Relaxed point defects in SiLi2MgTe4 (I-4)

Each is one defect in a periodic cell, named by the atoms that it adds and removes. Nearby atoms may have rearranged, and its site needn't be the most stable one. Unless it was free, the lattice is the bulk crystal's, which may come from another functional.

Te in place of one Mg atom (Li12Mg5Si6Te25, charge +3, atomic moments summing to 0.6 μB), relaxed in r2SCAN+rVV10:
48
Lattice="-9.6012 3.2004 -5.921 -3.2004 9.6012 5.921 3.2004 9.6012 -5.921" pbc="T T T"
Li -6.434 9.602 -8.817
Te -8.121 8.154 -7.363
Te -4.675 11.035 -7.382
Te -8.076 14.508 -7.403
Li -6.528 12.665 -6.028
Li -6.524 6.539 -5.841
Si -3.289 9.664 -5.822
Te -4.569 14.402 -4.652
Te -8.19 17.517 -4.623
Te -8.208 4.715 -4.534
Te -4.661 8.091 -4.464
Te 1.777 8.077 -4.501
Te -8.167 11.077 -4.514
Te -1.714 11.091 -4.503
Mg -6.448 3.285 -2.973
Li -9.615 6.406 -2.993
Mg -6.397 9.652 -2.965
Li -9.623 12.738 -3.041
Li -3.263 6.395 -2.88
Mg -0.018 9.517 -2.949
Li -3.075 12.853 -2.853
Te -6.381 15.993 -2.933
Te -1.521 1.388 -1.464
Te -7.893 7.841 -1.484
Te -1.53 7.815 -1.411
Te -11.282 11.355 -1.417
Te -4.841 11.391 -1.439
Te -4.936 4.895 -1.299
Te -7.996 14.172 -1.274
Te -1.363 14.323 -1.321
Te -4.774 17.883 -1.238
Li -9.496 9.631 -0.142
Si -0.027 12.626 -0.063
Li -3.106 3.168 0.006
Si -0.016 6.383 -0.013
Si -6.356 6.52 -0.046
Li -3.207 9.555 0.009
Si -6.264 12.786 0.05
Si -0.015 19.181 -0.03
Li -3.138 15.899 0.136
Te -7.934 11.415 1.31
Te -1.432 4.877 1.407
Te -1.459 11.266 1.441
Te -5.009 7.929 1.501
Te -4.976 14.338 1.504
Li -6.478 9.714 2.835
Mg -3.128 6.424 2.898
Mg -3.208 12.783 2.987

Te in place of one Mg atom (Li12Mg5Si6Te25, charge +1, atomic moments summing to 0.6 μB), loosely relaxed in r2SCAN+rVV10:
48
Lattice="-9.6012 3.2004 -5.921 -3.2004 9.6012 5.921 3.2004 9.6012 -5.921" pbc="T T T"
Li -6.42 9.575 -8.903
Te -4.669 10.994 -7.378
Te -8.111 14.568 -7.401
Te -8.06 8.128 -7.327
Li -6.417 12.809 -6
Si -9.554 9.597 -5.927
Li -6.458 6.424 -5.796
Si -3.194 9.659 -5.85
Te -8.227 17.748 -4.851
Te -8.216 4.659 -4.472
Te -4.595 8.088 -4.489
Te 1.729 8.08 -4.505
Te -8.093 11.097 -4.519
Te -4.72 14.597 -4.55
Te -1.778 11.17 -4.445
Mg -6.402 3.193 -2.979
Li -9.621 6.407 -2.988
Mg -6.327 9.621 -2.972
Mg -0.019 9.599 -2.979
Li -9.579 12.763 -3.05
Li -3.316 12.877 -2.988
Li -3.197 6.394 -2.907
Te -6.856 16.338 -2.575
Te -7.834 7.811 -1.543
Te -11.322 11.385 -1.485
Te -1.537 14.252 -1.508
Te -1.527 1.406 -1.425
Te -4.894 4.905 -1.412
Te -1.461 7.831 -1.418
Te -4.822 11.325 -1.376
Te -8.041 14.005 -1.15
Te -4.738 17.803 -1.234
Li -9.447 9.669 -0.261
Si -6.384 6.406 -0.05
Si -0.032 12.804 -0.112
Li -3.171 3.196 0.008
Si -0.022 19.17 -0.014
Li -3.105 9.578 0.054
Si -6.324 12.655 0.116
Li -3.13 15.828 0.116
Te -1.413 4.909 1.403
Te -4.939 7.889 1.377
Te -1.372 11.361 1.45
Te -7.867 11.2 1.462
Te -4.974 14.246 1.508
Mg -3.192 6.397 2.91
Li -6.353 9.544 2.906
Mg -3.183 12.77 3.02

Te in place of one Si atom (Li12Mg6Si5Te25, charge +2), loosely relaxed in r2SCAN+rVV10:
48
Lattice="-9.6012 3.2004 -5.921 -3.2004 9.6012 5.921 3.2004 9.6012 -5.921" pbc="T T T"
Li -6.315 9.608 -8.79
Mg -3.258 12.73 -8.799
Li -6.667 16.083 -8.793
Te -8.045 8.128 -7.319
Te -4.788 11.097 -7.154
Te -8.086 14.562 -7.161
Li -0.163 12.475 -6.118
Si -3.143 15.899 -5.908
Si -9.561 16.176 -5.907
Te -9.478 22.198 -5.943
Li -6.423 6.42 -5.783
Si -3.225 9.661 -5.788
Li -6.254 13.002 -5.755
Te -8.077 17.641 -4.493
Te -4.682 8.141 -4.433
Te -8.214 4.809 -4.272
Te 1.601 8.036 -4.259
Te -8.492 10.784 -4.29
Te -1.805 11.167 -4.347
Te -4.577 14.585 -4.33
Li -9.369 13.292 -3.263
Li -3.335 19.082 -3.117
Li -3.326 6.388 -2.935
Mg -6.37 16.144 -2.878
Mg -6.354 9.552 -2.79
Mg -0.066 9.717 -2.791
Li -3.121 12.953 -2.774
Te -10.429 10.996 -2.291
Te -7.83 7.653 -1.492
Te -4.886 4.834 -1.407
Te -1.539 7.777 -1.447
Te -4.985 11.489 -1.438
Te -7.924 14.406 -1.355
Te -1.339 14.511 -1.42
Te -4.902 17.872 -1.299
Si -0.193 6.158 -0.12
Li -9.428 9.441 -0.148
Li -3.243 9.658 -0.125
Si -6.494 12.852 0.025
Li -3.289 15.975 0.021
Te -1.617 4.558 1.124
Te -4.925 7.918 1.317
Te -1.514 11.464 1.279
Te -7.953 11.3 1.384
Te -5.06 14.315 1.481
Mg -3.067 6.34 2.627
Mg -3.183 12.889 2.914
Te -4.703 10.938 4.275

Te in place of one Si atom (Li12Mg6Si5Te25, charge +1, atomic moments summing to 0.6 μB), relaxed in r2SCAN+rVV10:
48
Lattice="-9.6012 3.2004 -5.921 -3.2004 9.6012 5.921 3.2004 9.6012 -5.921" pbc="T T T"
Li -6.278 9.559 -8.775
Mg -3.216 12.723 -8.798
Li -6.505 15.975 -8.824
Te -8.073 8.156 -7.314
Te -4.751 11.089 -7.178
Te -8.078 14.516 -7.227
Li -0.091 12.644 -6.042
Si -9.561 16.108 -5.953
Li -6.35 6.454 -5.881
Si -3.198 15.915 -5.907
Si -3.198 9.635 -5.826
Li -6.459 12.791 -5.674
Te -8.087 17.587 -4.533
Te -8.056 4.812 -4.354
Te -4.645 8.125 -4.433
Te -1.737 11.118 -4.405
Te -4.627 14.5 -4.403
Te -8.359 10.921 -4.297
Te 1.583 7.872 -4.249
Li -9.456 13.164 -3.213
Li -3.332 19.105 -3.126
Li -3.257 6.412 -2.898
Mg -6.374 9.57 -2.851
Li -3.131 12.865 -2.876
Mg -6.363 16.093 -2.945
Mg -0.044 9.61 -2.823
Te -10.875 11.287 -1.903
Te -7.869 7.724 -1.458
Te -1.388 14.384 -1.474
Te -4.902 4.896 -1.418
Te -4.928 11.434 -1.422
Te -7.896 14.353 -1.419
Te -4.901 17.832 -1.362
Te -1.536 7.799 -1.347
Li -9.525 9.551 -0.15
Te 0.02 19.078 -0.09
Si -0.082 6.273 0.01
Li -3.252 9.633 -0.016
Si -6.446 12.853 -0.009
Li -3.253 15.965 -0.043
Te -1.514 4.66 1.278
Te -1.501 11.447 1.306
Te -4.964 7.876 1.372
Te -7.908 11.321 1.365
Te -5.041 14.377 1.421
Mg -3.087 6.371 2.752
Mg -3.189 12.946 2.876
Te -4.82 11.099 4.17

Li in place of one Te atom (Li13Mg6Si6Te23, charge +1), relaxed in r2SCAN+rVV10:
48
Lattice="-9.6012 3.2004 -5.921 -3.2004 9.6012 5.921 3.2004 9.6012 -5.921" pbc="T T T"
Si -6.008 12.709 -11.499
Mg -3.328 12.723 -8.96
Li -6.456 9.345 -8.889
Li -7.361 17.087 -7.617
Te -4.756 10.934 -7.42
Te -8.103 14.479 -7.427
Te -8.129 7.916 -7.149
Li -5.864 6.73 -6.067
Si -3.103 9.653 -5.969
Li -6.396 12.759 -6.006
Si -3.237 15.936 -5.987
Si -9.575 9.578 -5.852
Li -9.413 5.973 -5.421
Te -1.638 11.137 -4.574
Te -4.656 14.436 -4.553
Te -8.116 17.405 -4.635
Te 1.838 7.97 -4.461
Te -8.117 11.1 -4.504
Te -4.458 8.239 -4.381
Mg 0.033 9.489 -3.061
Li -3.194 12.727 -3.034
Mg -6.379 15.96 -3.009
Li -3.185 6.329 -2.933
Mg -6.376 9.642 -2.935
Li -9.61 12.681 -2.88
Mg -0.105 16.011 -2.936
Te -7.862 7.695 -1.644
Te -4.993 4.877 -1.547
Te -4.882 17.739 -1.47
Te -1.437 7.745 -1.436
Te -11.224 11.162 -1.372
Te -4.875 11.36 -1.383
Te -1.508 14.123 -1.442
Te -7.886 14.215 -1.416
Te -1.286 1.261 -1.277
Li -3.147 3.143 -0.177
Li -9.304 9.628 -0.053
Li -3.165 9.523 -0.04
Si -0.027 12.642 -0.026
Si -6.336 12.837 0.025
Li -3.13 15.996 -0.036
Te -4.998 7.859 1.346
Te -4.887 14.322 1.445
Te -1.451 4.856 1.474
Te -1.43 11.186 1.459
Te -7.789 11.355 1.472
Mg -3.24 12.667 2.943
Li -6.313 9.609 3.02

Li in place of one Te atom (Li13Mg6Si6Te23, charge +3), relaxed in r2SCAN+rVV10:
48
Lattice="-9.6012 3.2004 -5.921 -3.2004 9.6012 5.921 3.2004 9.6012 -5.921" pbc="T T T"
Li -6.36 9.406 -9
Mg -2.736 12.548 -8.283
Te -8.04 14.461 -7.502
Li -7.331 17.076 -7.544
Te -4.771 10.981 -7.4
Te -8.067 8.031 -7.231
Li -5.722 6.862 -6.264
Li -6.346 12.824 -5.97
Si -3.211 9.604 -5.945
Si -9.504 9.687 -5.898
Si -3.185 15.997 -5.87
Li 0.04 12.933 -5.718
Li -5.988 18.911 -5.712
Li -9.149 6.234 -5.339
Te 1.593 7.861 -4.56
Te -1.738 11.15 -4.625
Te -8.135 17.317 -4.637
Te -8.094 11.193 -4.503
Te -4.593 14.443 -4.506
Te -4.543 8.231 -4.336
Mg -0.078 9.61 -3.074
Mg -0.132 15.89 -3.099
Li -3.147 6.405 -3.009
Li -3.246 12.669 -2.985
Mg -6.39 15.881 -2.998
Mg -6.455 9.658 -2.909
Li -9.637 12.762 -2.929
Li -3.211 19.307 -2.871
Te -7.824 7.61 -1.627
Te -1.417 7.777 -1.478
Te -1.472 14.074 -1.503
Te -4.961 17.757 -1.489
Te -11.246 11.116 -1.409
Te -4.925 11.328 -1.359
Te -7.915 14.186 -1.393
Te -4.698 5.08 -1.285
Te -1.258 1.489 -1.211
Si -0.371 18.564 -0.394
Li -3.367 15.771 -0.242
Li -3.228 9.472 -0.109
Si -0.006 12.574 -0.099
Si -6.372 12.799 0.041
Te -1.455 11.118 1.338
Te -1.262 4.928 1.525
Te -5.01 7.976 1.472
Te -7.882 11.354 1.454
Te -4.946 14.278 1.477
Mg -3.068 12.771 2.79

Li in place of one Te atom (Li13Mg6Si6Te23, charge -1), relaxed in r2SCAN+rVV10:
48
Lattice="-9.6012 3.2004 -5.921 -3.2004 9.6012 5.921 3.2004 9.6012 -5.921" pbc="T T T"
Li -6.423 9.532 -8.798
Li -6.172 16.014 -8.606
Te -4.593 11.089 -7.517
Te -8 14.491 -7.385
Te -8.098 7.914 -7.272
Li -6.264 12.745 -6.059
Li -5.945 6.655 -5.993
Si -3.127 9.673 -5.976
Si -9.527 9.504 -5.887
Si -9.576 15.862 -5.906
Si -3.148 15.995 -5.834
Li -9.293 5.782 -5.651
Li -6.382 19.297 -5.578
Te 1.813 7.977 -4.54
Te -8.039 11.025 -4.547
Te -1.657 11.126 -4.5
Te -4.62 14.443 -4.464
Te -4.496 8.215 -4.362
Te -8.198 17.405 -4.443
Mg -7.256 3.909 -3.266
Mg 0.111 9.518 -3.033
Mg -6.359 15.971 -2.96
Li -3.205 6.318 -2.855
Li -9.566 12.624 -2.936
Li -3.254 12.666 -2.909
Mg 0.077 15.815 -2.899
Mg -6.405 9.565 -2.844
Te -1.462 1.31 -1.472
Te -5.089 4.93 -1.497
Te -4.847 17.749 -1.454
Te -1.396 7.747 -1.408
Te -11.152 11.087 -1.426
Te -1.489 14.096 -1.416
Te -7.918 14.229 -1.444
Te -4.978 11.321 -1.242
Te -7.903 7.988 -1.129
Li -3.262 3.133 -0.255
Li -3.124 15.983 -0.097
Li -3.176 9.485 0.06
Si -12.502 12.71 0.115
Si -6.481 12.848 0.111
Te -1.336 4.706 1.415
Te -4.925 14.38 1.402
Te -1.421 11.168 1.48
Te -4.882 7.823 1.567
Te -8.086 11.723 1.675
Li -6.537 9.725 2.815
Mg -3.296 12.681 2.845

Li in place of one Te atom (Li13Mg6Si6Te23, charge +2, atomic moments summing to 0.4 μB), relaxed in r2SCAN+rVV10:
48
Lattice="-9.6012 3.2004 -5.921 -3.2004 9.6012 5.921 3.2004 9.6012 -5.921" pbc="T T T"
Li -6.409 9.374 -8.925
Mg -2.828 12.501 -8.45
Li -7.361 17.089 -7.586
Te -4.747 10.926 -7.353
Te -8.07 14.488 -7.437
Te -8.094 7.932 -7.182
Li -5.836 6.737 -6.058
Li -6.371 12.799 -5.974
Si -9.521 9.602 -5.86
Si -3.144 9.603 -5.899
Si -3.23 15.98 -5.938
Li -9.432 6.011 -5.524
Te -1.681 11.141 -4.557
Te -8.106 17.403 -4.641
Te 1.746 7.953 -4.494
Te -8.083 11.122 -4.5
Te -4.627 14.454 -4.526
Te -4.489 8.213 -4.308
Mg -0.145 15.928 -3.058
Mg -0.003 9.55 -3.036
Li -3.197 12.746 -3.005
Mg -6.375 15.959 -2.999
Li -3.246 19.175 -2.988
Li -3.119 6.375 -2.949
Mg -6.402 9.646 -2.892
Li -9.582 12.72 -2.905
Te -7.861 7.655 -1.647
Te -11.282 11.157 -1.499
Te -1.448 1.366 -1.408
Te -4.807 5.011 -1.389
Te -1.4 7.755 -1.428
Te -4.875 11.371 -1.39
Te -1.494 14.126 -1.437
Te -7.887 14.225 -1.411
Te -4.905 17.731 -1.425
Li -3.173 9.525 -0.078
Li -3.216 15.917 -0.078
Si -0.018 18.931 -0.076
Li -3.152 3.246 0.015
Li -9.373 9.568 -0.048
Si -0.008 12.636 -0.041
Si -6.339 12.833 0.013
Te -4.997 7.921 1.369
Te -1.412 11.161 1.419
Te -7.834 11.317 1.382
Te -1.346 4.859 1.507
Te -4.915 14.306 1.459
Mg -3.168 12.707 2.858

Li in place of one Si atom (Li13Mg6Si5Te24, charge -2, atomic moments summing to 0.6 μB), relaxed in r2SCAN+rVV10:
48
Lattice="-9.6012 3.2004 -5.921 -3.2004 9.6012 5.921 3.2004 9.6012 -5.921" pbc="T T T"
Li -6.302 12.792 -11.705
Li -6.491 9.696 -8.982
Te -4.611 11.055 -7.49
Te -8.134 8.169 -7.427
Te -8.177 14.544 -7.413
Li -6.372 12.792 -6.132
Li -6.41 6.368 -5.974
Si -3.216 9.608 -5.961
Si -9.586 9.55 -5.908
Li 0.053 12.705 -5.827
Si -3.141 16.008 -5.844
Te -4.669 8.079 -4.568
Te -8.035 11.077 -4.619
Te -4.694 14.479 -4.55
Te 1.489 8.039 -4.535
Te -8.201 17.523 -4.539
Te -8.02 4.924 -4.432
Te -1.822 11.062 -4.449
Li -9.555 12.664 -3.058
Mg -6.368 3.451 -2.97
Li -3.194 6.42 -2.954
Mg -6.381 9.584 -2.969
Li -3.264 12.804 -2.962
Mg -6.424 16.03 -3.021
Mg -0.105 9.453 -2.925
Li -9.453 6.398 -2.827
Te -1.698 1.475 -1.508
Te -11.179 11.35 -1.498
Te -7.886 14.219 -1.531
Te -1.471 14.226 -1.501
Te -4.921 17.76 -1.467
Te -4.878 11.315 -1.371
Te -4.779 4.963 -1.266
Te -7.824 7.916 -1.285
Te -1.603 7.839 -1.235
Li -3.195 15.969 -0.076
Li -9.657 9.664 -0.044
Si -6.414 12.823 -0.036
Si -0.039 12.78 -0.022
Li -3.261 9.589 0.245
Te -7.915 11.411 1.395
Te -4.956 14.34 1.352
Te -1.336 4.802 1.455
Te -1.43 11.329 1.501
Te -4.974 7.821 1.635
Li -6.5 9.657 2.896
Mg -2.98 6.385 3.026
Mg -3.326 12.764 3.008

Mg in place of one Te atom (Li12Mg7Si6Te23, charge +2), relaxed in r2SCAN+rVV10:
48
Lattice="-9.6012 3.2004 -5.921 -3.2004 9.6012 5.921 3.2004 9.6012 -5.921" pbc="T T T"
Si -6.286 12.821 -11.7
Li -6.414 9.399 -8.949
Mg -2.92 12.567 -8.534
Li -7.278 16.988 -7.464
Te -4.745 10.925 -7.364
Te -8.119 14.447 -7.42
Te -8.151 7.83 -7.151
Li -5.756 6.721 -6.17
Li -6.37 12.791 -5.983
Si -3.13 9.597 -5.921
Li -0.015 12.8 -5.893
Si -3.184 15.964 -5.935
Si -9.531 9.559 -5.818
Mg -9.442 5.855 -5.481
Te -8.107 17.428 -4.685
Te -4.62 14.449 -4.555
Te 1.794 8.023 -4.495
Te -8.073 11.081 -4.498
Te -1.696 11.094 -4.511
Te -4.489 8.178 -4.357
Mg -6.341 16 -3.059
Li -3.123 6.348 -2.969
Mg -0.016 9.47 -3.014
Li -3.23 12.725 -3.018
Mg -6.351 9.626 -2.904
Li -9.58 12.68 -2.912
Mg -0.135 15.986 -2.881
Te -7.812 7.65 -1.643
Te -7.843 14.213 -1.529
Te -4.886 17.752 -1.465
Te -1.578 1.362 -1.442
Te -4.795 4.975 -1.399
Te -1.423 7.695 -1.377
Te -11.325 11.308 -1.416
Te -4.847 11.336 -1.365
Te -1.528 14.099 -1.437
Li -9.395 9.685 -0.144
Li -3.133 16.014 -0.093
Li -3.146 9.516 -0.004
Si -0.034 12.638 -0.033
Si -6.326 12.861 -0.041
Te -7.87 11.398 1.328
Te -4.966 7.886 1.404
Te -4.897 14.363 1.37
Te -1.408 11.18 1.474
Te -1.328 4.797 1.588
Li -6.503 9.611 2.836
Mg -3.309 12.66 2.811

Mg in place of one Te atom (Li12Mg7Si6Te23, charge +4), relaxed in r2SCAN+rVV10:
48
Lattice="-9.6012 3.2004 -5.921 -3.2004 9.6012 5.921 3.2004 9.6012 -5.921" pbc="T T T"
Li -6.378 9.509 -9.042
Mg -2.937 12.576 -8.311
Li -6.683 16.592 -8.236
Te -7.95 14.442 -7.413
Te -8.065 7.984 -7.301
Te -4.836 10.942 -7.31
Li -5.707 6.855 -6.163
Si -9.467 9.729 -5.962
Si -9.504 15.808 -5.953
Si -3.183 9.641 -5.896
Li -6.302 12.833 -5.824
Si -3.215 16.096 -5.78
Li -6.478 19.115 -5.551
Te -1.731 11.281 -4.653
Te 1.639 8.048 -4.556
Te -8.061 11.1 -4.465
Te -4.552 14.501 -4.411
Te -8.189 17.284 -4.416
Te -4.447 8.225 -4.271
Li -3.501 19.036 -3.252
Mg -0.06 9.786 -3.082
Li -9.547 12.767 -2.96
Li -3.089 6.402 -2.916
Mg -6.359 9.632 -2.86
Li -3.202 12.726 -2.912
Mg -6.342 15.912 -2.878
Mg -0.108 15.877 -2.874
Te -1.329 7.823 -1.562
Te -5.02 5.246 -1.533
Te -11.198 11.22 -1.38
Te -1.451 14.07 -1.367
Te -7.939 14.212 -1.371
Te -4.906 17.762 -1.37
Te -4.924 11.396 -1.327
Te -7.857 8.089 -1.144
Si -0.396 18.629 -0.486
Li -3.212 9.478 -0.194
Li -3.452 3.534 -0.099
Li -3.352 15.782 -0.115
Mg -0.033 3.055 0.024
Si -6.439 12.806 0.062
Te -1.361 11.019 1.254
Te -1.395 4.965 1.354
Te -4.826 7.922 1.49
Te -7.996 11.423 1.483
Te -5.004 14.272 1.516
Mg -3.038 12.702 2.513
Te -4.666 10.987 4.329

Mg in place of one Te atom (Li12Mg7Si6Te23, charge -2), relaxed in r2SCAN+rVV10:
48
Lattice="-9.6012 3.2004 -5.921 -3.2004 9.6012 5.921 3.2004 9.6012 -5.921" pbc="T T T"
Li -6.613 9.338 -8.741
Te -4.748 11.121 -7.647
Te -8.074 14.511 -7.545
Te -7.58 7.262 -7.129
Si -3.203 9.793 -6.109
Li -6.454 12.732 -6.036
Si -9.529 22.175 -5.887
Si -3.226 16.053 -5.841
Li -6.415 19.375 -5.678
Mg -8.911 5.552 -5.348
Li -5.916 6.314 -5.254
Te -1.683 11.283 -4.748
Te -8.228 17.463 -4.591
Te 1.604 7.925 -4.488
Te -8.126 11.144 -4.508
Te -4.752 14.489 -4.523
Te -4.477 8.418 -4.422
Mg -7.102 3.969 -3.249
Mg -0.188 9.571 -3.075
Li -3.286 12.684 -2.999
Mg -6.538 15.994 -2.969
Li -3.148 6.527 -2.904
Mg -6.401 9.77 -2.927
Li -9.508 12.773 -2.844
Li -9.473 6.63 -2.684
Te -5.077 5.061 -1.513
Te -11.262 11.121 -1.524
Te -1.484 14.136 -1.529
Te -4.965 17.791 -1.525
Te -1.744 8.129 -1.328
Te -7.86 8.11 -1.185
Te -4.887 11.33 -1.188
Te -7.933 14.353 -1.201
Li -3.141 3.238 -0.389
Si 0.182 6.455 -0.412
Si 0.018 12.687 -0.11
Li -3.24 15.938 -0.121
Si -6.391 12.872 0.154
Li -3.349 9.57 0.253
Te -1.238 4.72 1.143
Te -1.336 11.156 1.331
Te -4.832 14.33 1.579
Te -4.977 7.762 1.662
Te -8.081 11.726 1.662
Mg -3.009 6.098 2.81
Li -6.599 9.721 2.793
Mg -3.015 12.643 2.938
Te -4.661 10.875 4.354

Mg in place of one Te atom (Li12Mg7Si6Te23, charge +3, atomic moments summing to 0.4 μB), relaxed in r2SCAN+rVV10:
48
Lattice="-9.6012 3.2004 -5.921 -3.2004 9.6012 5.921 3.2004 9.6012 -5.921" pbc="T T T"
Li -6.375 9.38 -8.968
Mg -2.849 12.51 -8.442
Li -7.226 16.951 -7.462
Te -8.101 14.438 -7.428
Te -4.759 10.92 -7.349
Te -8.121 7.819 -7.132
Li -5.739 6.693 -6.11
Li -6.356 12.798 -5.961
Si -3.151 9.599 -5.901
Si -3.174 15.964 -5.92
Si -9.503 9.577 -5.817
Li -0.062 12.88 -5.794
Mg -9.528 5.916 -5.551
Te -8.083 17.418 -4.685
Te 1.759 8.055 -4.484
Te -8.065 11.093 -4.479
Te -1.727 11.125 -4.512
Te -4.612 14.464 -4.534
Te -4.487 8.189 -4.329
Li -3.343 19.121 -3.141
Li -3.143 6.351 -2.955
Mg -0.081 9.528 -2.991
Li -3.231 12.757 -2.995
Mg -6.332 15.999 -3.027
Mg -6.342 9.642 -2.884
Li -9.553 12.732 -2.937
Mg -0.152 15.956 -2.923
Te -7.784 7.649 -1.636
Te -1.626 1.438 -1.492
Te -11.312 11.318 -1.455
Te -7.833 14.213 -1.497
Te -4.779 4.982 -1.376
Te -1.402 7.671 -1.399
Te -4.833 11.351 -1.36
Te -1.51 14.116 -1.411
Te -4.881 17.761 -1.428
Li -3.133 9.506 -0.059
Li -9.346 9.625 -0.101
Li -3.208 15.942 -0.116
Si -0.12 19.065 -0.111
Si -0.006 12.634 -0.037
Si -6.315 12.85 -0.027
Te -4.932 7.9 1.384
Te -1.399 11.162 1.434
Te -7.852 11.387 1.351
Te -4.921 14.369 1.4
Te -1.301 4.825 1.609
Mg -3.228 12.714 2.746

Mg in place of one Te atom (Li12Mg7Si6Te23, charge +1, atomic moments summing to 0.5 μB), relaxed in r2SCAN+rVV10:
48
Lattice="-9.6012 3.2004 -5.921 -3.2004 9.6012 5.921 3.2004 9.6012 -5.921" pbc="T T T"
Li -6.432 9.364 -8.964
Mg -2.865 12.552 -8.494
Li -7.226 16.904 -7.499
Te -4.75 10.922 -7.404
Te -8.138 14.406 -7.426
Te -8.02 7.721 -7.211
Li -5.783 6.638 -6.126
Li -6.386 12.766 -5.979
Si -9.543 9.572 -5.85
Si -3.153 9.595 -5.942
Li 0.027 12.829 -5.863
Si -3.177 15.975 -5.914
Si -9.497 3.273 -5.775
Mg -9.422 5.928 -5.51
Te -8.099 17.426 -4.73
Te -1.713 11.117 -4.564
Te -4.637 14.45 -4.559
Te 1.798 8.065 -4.468
Te -8.065 11.147 -4.487
Te -4.52 8.186 -4.39
Mg -6.38 15.99 -3.058
Li -3.308 19.204 -3.053
Li -3.12 6.399 -2.974
Mg -0.083 9.477 -3.021
Li -3.235 12.719 -3.015
Mg -6.363 9.674 -2.942
Li -9.576 12.706 -2.922
Mg -0.093 15.955 -2.882
Te -7.78 7.676 -1.63
Te -1.579 1.391 -1.458
Te -7.835 14.202 -1.488
Te -4.9 17.726 -1.457
Te -4.775 4.998 -1.383
Te -1.508 7.796 -1.38
Te -11.35 11.352 -1.422
Te -1.552 14.113 -1.425
Te -4.83 11.315 -1.346
Li -9.415 9.703 -0.194
Si -0.041 12.624 -0.062
Li -3.182 9.501 -0.001
Si -6.305 12.842 -0.02
Li -3.127 16.017 -0.033
Te -7.871 11.372 1.332
Te -1.409 11.142 1.413
Te -4.891 14.337 1.42
Te -4.969 7.876 1.452
Te -1.366 4.752 1.664
Mg -3.218 12.656 2.826

Mg in place of one Te atom (Li12Mg7Si6Te23, charge -1, atomic moments summing to 0.5 μB), relaxed in r2SCAN+rVV10:
48
Lattice="-9.6012 3.2004 -5.921 -3.2004 9.6012 5.921 3.2004 9.6012 -5.921" pbc="T T T"
Li -6.478 9.456 -8.826
Li -6.244 16.127 -8.533
Te -4.689 11.173 -7.618
Te -8.089 14.468 -7.452
Te -7.925 7.702 -7.198
Si -3.167 9.807 -6.094
Li -6.365 12.757 -6.021
Si -9.505 9.504 -5.945
Si -9.412 22.132 -5.88
Si -3.197 16.068 -5.829
Li -6.402 19.337 -5.655
Li -6.038 6.509 -5.547
Mg -8.972 5.563 -5.365
Te -1.657 11.238 -4.659
Te 1.674 7.906 -4.552
Te -8.218 17.428 -4.559
Te -8.052 11.119 -4.513
Te -4.69 14.501 -4.49
Te -4.482 8.39 -4.449
Mg -7.039 4.023 -3.341
Mg -0.054 9.526 -3.097
Li -3.288 12.68 -2.995
Mg 0.062 15.73 -3.005
Mg -6.477 15.998 -2.967
Li -3.23 6.476 -2.909
Mg -6.372 9.712 -2.882
Li -9.536 12.72 -2.903
Te -5.077 5.045 -1.492
Te -11.208 11.068 -1.536
Te -1.543 14.102 -1.459
Te -4.936 17.826 -1.537
Te -1.493 7.844 -1.412
Te -7.981 14.343 -1.31
Te -7.864 8.084 -1.175
Te -4.947 11.386 -1.205
Li -3.206 3.195 -0.354
Si -0.003 12.679 -0.064
Li -3.265 15.966 -0.133
Li -3.212 9.492 0.035
Si -6.471 12.906 0.125
Te -1.377 4.599 1.358
Te -1.397 11.157 1.375
Te -4.932 14.389 1.499
Te -4.908 7.841 1.585
Te -8.106 11.736 1.648
Li -6.532 9.767 2.805
Mg -3.16 12.701 2.845
Te -4.593 10.914 4.432

Si in place of one Te atom (Li12Mg6Si7Te23, charge -2), loosely relaxed in r2SCAN+rVV10:
48
Lattice="-9.6012 3.2004 -5.921 -3.2004 9.6012 5.921 3.2004 9.6012 -5.921" pbc="T T T"
Si -6.407 12.769 -11.639
Li -6.409 9.503 -8.926
Mg -3.337 12.86 -8.872
Te -7.218 14.399 -8.291
Te -4.639 10.911 -7.358
Te -8.142 8.158 -7.268
Li -6.303 12.834 -6.201
Si -9.441 15.637 -6.095
Si -9.578 9.762 -5.953
Si -3.23 9.464 -5.872
Li -6.487 19.206 -5.839
Li -0.015 12.781 -5.72
Li -6.769 6.213 -5.596
Te 1.67 7.786 -4.715
Te -8.078 11.267 -4.561
Te -8.207 17.425 -4.585
Te -4.731 14.558 -4.544
Te -4.744 8.035 -4.421
Te -1.829 10.981 -4.407
Si -8.453 4.459 -4.192
Li -9.107 6.839 -3.536
Mg 0.294 9.577 -3.178
Mg -6.373 9.739 -2.955
Li -9.671 12.848 -2.973
Li -3.244 12.864 -3.047
Mg -6.548 16.016 -2.963
Li -3.268 19.21 -2.854
Li -3.19 6.484 -2.808
Mg -0.033 16.096 -2.829
Te -1.385 14.077 -1.575
Te -1.368 8.075 -1.477
Te -7.863 7.984 -1.399
Te -4.92 11.489 -1.376
Te -4.934 17.626 -1.382
Te -1.589 1.404 -1.256
Te -4.92 4.949 -1.331
Te -11.28 11.419 -1.347
Te -8.024 14.293 -1.29
Li -3.204 15.685 -0.201
Si -6.418 6.461 0.016
Li -3.183 9.69 0.061
Si -6.474 12.849 0.086
Te -1.457 5.138 1.41
Te -4.985 7.96 1.463
Te -7.888 11.332 1.508
Te -1.566 11.354 1.53
Te -5.004 14.332 1.517
Mg -3.313 12.751 3.102
